Relaxed structures: Fm-3m NaI(100) on Amm2 BaTiO3(100)

4 cells of NaI(100) on 5 of BaTiO3(100), with [01-1] along [031]; the film is strained by −0.4% and −0.7% in the plane and +0.5% along its normal. The learned potential PET-MAD placed the film on the substrate, for up to three pairs of terminations. DFT then relaxed up to 6 Å on each side of the interface, with the rest of the substrate held and the rest of the film rigid, and the same atoms of each slab alone.

The interface (25 Ba, 24 I, 24 Na, 75 O and 25 Ti atoms), relaxed in r2SCAN+rVV10:
173
Lattice="-8.0162 4.0134 0 -4.0345 -8.0268 0 0 0 50.4" pbc="T T F"
O -5.98 -5.962 6.812
O -9.983 -1.949 6.812
O -5.97 -1.949 6.812
O -1.956 -1.949 6.812
O -5.959 2.065 6.812
Ba -8.033 -4.016 6.86
Ba -4.02 -4.016 6.86
Ba -8.022 -0.002 6.86
Ba -4.009 -0.002 6.86
Ba -8.012 4.011 6.86
Ti -6.064 -6.054 8.704
O -7.977 -5.98 8.719
O -3.964 -5.98 8.719
O -10.003 -3.945 8.719
O -5.99 -3.945 8.719
Ti -10.067 -2.04 8.704
O -7.966 -1.967 8.719
Ti -6.053 -2.04 8.704
O -3.953 -1.967 8.719
Ti -2.04 -2.04 8.704
O -9.992 0.068 8.719
O -5.979 0.068 8.719
O -1.966 0.068 8.719
O -7.956 2.046 8.719
Ti -6.043 1.973 8.704
O -5.981 -5.965 10.747
O -9.984 -1.951 10.747
O -5.971 -1.951 10.747
O -1.958 -1.951 10.747
O -5.96 2.062 10.747
Ba -12.045 -4.01 10.755
Ba -8.031 -4.01 10.755
Ba -4.018 -4.01 10.755
Ba -8.021 0.003 10.755
Ba -4.007 0.003 10.755
Ti -6.077 -6.061 12.717
O -7.961 -5.971 12.717
O -3.948 -5.971 12.717
O -9.995 -3.932 12.717
O -5.982 -3.932 12.717
Ti -10.08 -2.048 12.717
O -7.951 -1.958 12.717
Ti -6.067 -2.048 12.717
O -3.937 -1.958 12.717
Ti -2.054 -2.048 12.717
O -9.985 0.081 12.717
O -5.971 0.081 12.717
O -1.958 0.081 12.717
Ti -6.056 1.965 12.717
O -7.94 2.055 12.717
O -5.981 -5.965 14.703
Ba -12.045 -4.008 14.703
Ba -8.032 -4.008 14.703
Ba -4.019 -4.008 14.703
O -9.984 -1.952 14.703
O -5.97 -1.952 14.703
O -1.957 -1.952 14.703
Ba -8.022 0.005 14.703
Ba -4.008 0.005 14.703
O -5.96 2.062 14.703
Ti -6.077 -6.061 16.689
O -7.961 -5.971 16.689
O -3.948 -5.971 16.689
O -9.995 -3.932 16.689
O -5.982 -3.932 16.689
Ti -10.08 -2.048 16.689
O -7.951 -1.958 16.689
Ti -6.067 -2.048 16.689
O -3.937 -1.958 16.689
Ti -2.054 -2.048 16.689
O -9.985 0.081 16.689
O -5.971 0.081 16.689
O -1.958 0.081 16.689
Ti -6.056 1.965 16.689
O -7.94 2.055 16.689
O -5.981 -5.965 18.675
Ba -12.045 -4.008 18.675
Ba -8.032 -4.008 18.675
Ba -4.019 -4.008 18.675
O -9.984 -1.952 18.675
O -5.97 -1.952 18.675
O -1.957 -1.952 18.675
Ba -8.022 0.005 18.675
Ba -4.008 0.005 18.675
O -5.96 2.062 18.675
Ti -6.1 -6.083 20.623
O -7.957 -5.973 20.639
O -5.981 -3.917 20.645
Ti -6.09 -2.07 20.649
Ti -2.057 -2.052 20.646
O -3.932 -5.961 20.653
O -9.99 -3.913 20.665
Ti -10.105 -2.059 20.656
O -3.913 -1.95 20.654
O -7.938 -1.949 20.664
O -9.974 0.101 20.659
O -5.966 0.095 20.658
O -1.946 0.084 20.651
Ti -6.059 1.944 20.658
O -7.926 2.064 20.668
O -5.982 -5.948 22.563
O -5.944 -1.957 22.646
Ba -8.088 -3.978 22.73
Ba -4.002 -3.971 22.683
O -9.992 -1.935 22.674
O -1.966 -1.947 22.69
Ba -8.028 0.018 22.694
Ba -3.999 -0.03 22.693
O -5.925 2.062 22.658
Ba -7.965 3.977 22.747
Ti -6.081 -6.06 24.398
O -7.912 -5.94 24.533
O -3.995 -5.91 24.514
O -5.977 -3.932 24.517
Ti -6.123 -2.12 24.544
O -1.93 0.152 24.516
Ti -10.195 -1.99 24.589
Ti -2.073 -2.008 24.608
O -7.9 -1.868 24.62
O -5.937 0.029 24.592
Ti -5.968 1.825 24.58
O -9.874 0.181 24.689
O -7.76 2.023 24.674
O -9.981 -3.75 24.834
O -3.867 -1.946 24.807
Na -8.031 0.016 26.33
Na -10.007 -3.962 27.339
Na -4.026 -1.982 27.442
I -1.167 -1.099 27.504
I -2.917 -5.123 27.584
I -6.88 -2.89 27.624
I -5.127 1.19 27.563
Na -6.037 -5.995 27.923
I -10.047 -3.998 30.732
I -4.009 -1.984 30.748
Na -2.952 -4.994 30.834
Na -7.039 -2.932 30.838
Na -0.989 -1.056 30.817
I -8.023 0.018 30.829
Na -5.081 1.016 30.838
I -6.032 -6.015 30.888
Na -6.031 -6.004 34.023
I -3.019 -5.001 34.023
Na -10.039 -3.997 34.023
I -7.027 -2.994 34.023
Na -4.014 -1.991 34.023
I -1.001 -0.987 34.023
Na -8.022 0.016 34.023
I -5.009 1.019 34.023
I -6.031 -6.004 37.228
Na -3.019 -5.001 37.228
I -10.039 -3.997 37.228
Na -7.027 -2.994 37.228
I -4.014 -1.991 37.228
Na -1.001 -0.987 37.228
I -8.022 0.016 37.228
Na -5.009 1.019 37.228
I -3.016 -4.997 40.392
I -7.024 -2.99 40.392
I -0.999 -0.984 40.392
I -5.007 1.023 40.392
Na -6.02 -5.997 40.458
Na -10.028 -3.99 40.458
Na -4.003 -1.983 40.458
Na -8.011 0.023 40.458
Na -3.013 -4.996 43.497
Na -7.021 -2.989 43.497
Na -0.996 -0.982 43.497
Na -5.004 1.024 43.497
I -6.027 -6 43.677
I -10.035 -3.994 43.677
I -4.01 -1.987 43.677
I -8.018 0.02 43.677

The strained slab of Fm-3m NaI(100) alone (24 I and 24 Na atoms), relaxed in r2SCAN+rVV10:
48
Lattice="-8.0162 4.0134 0 -4.0345 -8.0268 0 0 0 30.24" pbc="T T F"
I -3.017 -5.014 7.072
I -7.02 -3 7.072
I -1.009 -0.997 7.075
I -5.011 1.021 7.072
Na -6.03 -6.011 7.248
Na -8.02 0.005 7.237
Na -10.043 -4.007 7.256
Na -4.011 -1.997 7.255
Na -3.018 -5.008 10.277
Na -7.027 -3.001 10.277
Na -1.002 -0.996 10.28
Na -5.011 1.012 10.279
I -6.033 -6.01 10.351
I -10.041 -4.003 10.353
I -4.016 -1.997 10.353
I -8.023 0.01 10.352
Na -6.034 -6.013 13.514
I -3.022 -5.01 13.514
Na -10.043 -4.006 13.514
I -7.03 -3.003 13.514
Na -4.017 -2 13.514
I -1.004 -0.996 13.514
Na -8.025 0.007 13.514
I -5.013 1.01 13.514
I -6.034 -6.013 16.72
Na -3.022 -5.01 16.72
I -10.043 -4.006 16.72
Na -7.03 -3.003 16.72
I -4.017 -2 16.72
Na -1.004 -0.996 16.72
I -8.025 0.007 16.72
Na -5.013 1.01 16.72
Na -6.023 -6.005 19.95
I -3.019 -5.006 19.884
Na -10.031 -3.999 19.95
I -7.027 -2.999 19.884
Na -4.006 -1.992 19.95
I -1.002 -0.993 19.884
Na -8.014 0.014 19.95
I -5.01 1.014 19.884
Na -3.016 -5.005 22.989
Na -7.024 -2.998 22.989
Na -0.999 -0.991 22.989
Na -5.007 1.015 22.989
I -6.03 -6.009 23.168
I -10.038 -4.003 23.168
I -4.013 -1.996 23.168
I -8.021 0.011 23.168

The interface (25 Ba, 24 I, 24 Na, 75 O and 25 Ti atoms), relaxed in r2SCAN+rVV10:
173
Lattice="-8.0162 4.0134 0 -4.0345 -8.0268 0 0 0 51.2" pbc="T T F"
O -7.891 -5.929 6.829
O -3.878 -5.929 6.829
O -9.95 -3.867 6.83
O -5.936 -3.867 6.83
O -7.881 -1.916 6.829
O -3.867 -1.916 6.829
O -9.939 0.146 6.83
O -5.926 0.146 6.83
O -1.912 0.146 6.83
O -7.87 2.098 6.829
Ti -6.092 -6.077 6.95
Ti -10.095 -2.063 6.95
Ti -6.081 -2.063 6.95
Ti -2.068 -2.063 6.95
Ti -6.071 1.95 6.95
Ba -12.043 -4.007 8.747
Ba -8.029 -4.007 8.747
Ba -4.016 -4.007 8.747
Ba -8.018 0.006 8.747
Ba -4.005 0.006 8.747
O -5.973 -5.959 8.829
O -9.976 -1.945 8.829
O -5.963 -1.945 8.829
O -1.949 -1.945 8.829
O -5.952 2.068 8.829
Ti -6.096 -6.079 10.832
O -7.94 -5.962 10.815
O -3.927 -5.962 10.815
O -9.984 -3.913 10.816
O -5.971 -3.913 10.816
Ti -10.099 -2.066 10.832
Ti -6.086 -2.066 10.832
Ti -2.073 -2.066 10.832
O -7.93 -1.949 10.815
O -3.916 -1.949 10.815
O -9.974 0.1 10.816
O -5.96 0.1 10.816
O -1.947 0.1 10.816
Ti -6.075 1.947 10.832
O -7.919 2.064 10.815
O -5.981 -5.965 12.797
Ba -12.045 -4.008 12.797
Ba -8.032 -4.008 12.797
Ba -4.019 -4.008 12.797
O -9.984 -1.952 12.797
O -5.97 -1.952 12.797
O -1.957 -1.952 12.797
Ba -8.022 0.005 12.797
Ba -4.008 0.005 12.797
O -5.96 2.062 12.797
Ti -6.077 -6.061 14.782
O -7.961 -5.971 14.782
O -3.948 -5.971 14.782
O -9.995 -3.932 14.782
O -5.982 -3.932 14.782
Ti -10.08 -2.048 14.782
O -7.951 -1.958 14.782
Ti -6.067 -2.048 14.782
O -3.937 -1.958 14.782
Ti -2.054 -2.048 14.782
O -9.985 0.081 14.782
O -5.971 0.081 14.782
O -1.958 0.081 14.782
Ti -6.056 1.965 14.782
O -7.94 2.055 14.782
O -5.981 -5.965 16.768
Ba -12.045 -4.008 16.768
Ba -8.032 -4.008 16.768
Ba -4.019 -4.008 16.768
O -9.984 -1.952 16.768
O -5.97 -1.952 16.768
O -1.957 -1.952 16.768
Ba -8.022 0.005 16.768
Ba -4.008 0.005 16.768
O -5.96 2.062 16.768
Ti -6.077 -6.061 18.754
O -7.961 -5.971 18.754
O -3.948 -5.971 18.754
O -9.995 -3.932 18.754
O -5.982 -3.932 18.754
Ti -10.08 -2.048 18.754
O -7.951 -1.958 18.754
Ti -6.067 -2.048 18.754
O -3.937 -1.958 18.754
Ti -2.054 -2.048 18.754
O -9.985 0.081 18.754
O -5.971 0.081 18.754
O -1.958 0.081 18.754
Ti -6.056 1.965 18.754
O -7.94 2.055 18.754
O -5.984 -5.966 20.731
Ba -12.044 -4.002 20.715
Ba -8.03 -4.005 20.715
Ba -4.015 -4.009 20.715
O -9.984 -1.955 20.733
O -5.973 -1.956 20.732
O -1.957 -1.951 20.716
Ba -8.016 0.008 20.716
Ba -4.009 0.007 20.715
O -5.961 2.061 20.731
O -3.958 -1.966 22.741
O -9.99 0.063 22.741
O -1.967 0.07 22.74
O -7.953 2.051 22.74
O -7.984 -5.98 22.752
Ti -6.076 -6.048 22.771
O -3.959 -5.978 22.77
O -5.985 -3.956 22.752
O -10.002 -3.941 22.755
Ti -10.053 -2.026 22.773
O -7.957 -1.962 22.754
Ti -6.043 -2.045 22.772
Ti -2.039 -2.033 22.76
O -5.977 0.069 22.771
Ti -6.043 1.994 22.773
Ba -4.051 -8.001 24.611
Ba -8.031 -4.004 24.622
Ba -4.001 -4.033 24.614
O -1.955 -1.947 24.626
Ba -7.998 0.026 24.61
Ba -4.029 -0.014 24.615
O -6.008 -5.986 24.674
O -5.951 -1.984 24.676
O -9.956 -1.929 24.675
O -5.984 2.085 24.674
I -4.012 -5.981 28.139
I -1.997 -1.965 28.14
I -6.006 0.043 28.139
I -8.019 -3.972 28.292
Na -5.058 -2.903 28.278
Na -9.082 -1.013 28.282
Na -2.927 1.093 28.286
Na -6.948 2.99 28.288
Na -4.012 -5.976 31.391
I -5.004 -2.967 31.439
Na -1.995 -1.964 31.371
I -9.015 -0.957 31.44
Na -6.003 0.043 31.39
I -2.99 1.043 31.441
I -7.001 3.054 31.442
Na -8.019 -3.97 31.471
I -4.014 -5.979 34.642
I -8.022 -3.973 34.642
Na -5.01 -2.969 34.642
I -1.997 -1.966 34.642
Na -9.018 -0.963 34.642
I -6.005 0.041 34.642
Na -2.992 1.044 34.642
Na -7.001 3.051 34.642
Na -4.014 -5.979 37.848
Na -8.022 -3.973 37.848
I -5.01 -2.969 37.848
Na -1.997 -1.966 37.848
I -9.018 -0.963 37.848
Na -6.005 0.041 37.848
I -2.992 1.044 37.848
I -7.001 3.051 37.848
I -4.012 -5.976 41.012
I -8.02 -3.969 41.012
I -1.994 -1.962 41.012
I -6.002 0.044 41.012
Na -4.999 -2.962 41.078
Na -9.007 -0.955 41.078
Na -2.981 1.052 41.078
Na -6.989 3.058 41.078
Na -4.009 -5.974 44.117
Na -8.017 -3.968 44.117
Na -1.992 -1.961 44.117
Na -6 0.046 44.117
I -5.005 -2.966 44.296
I -9.013 -0.959 44.296
I -2.988 1.048 44.296
I -6.996 3.055 44.296
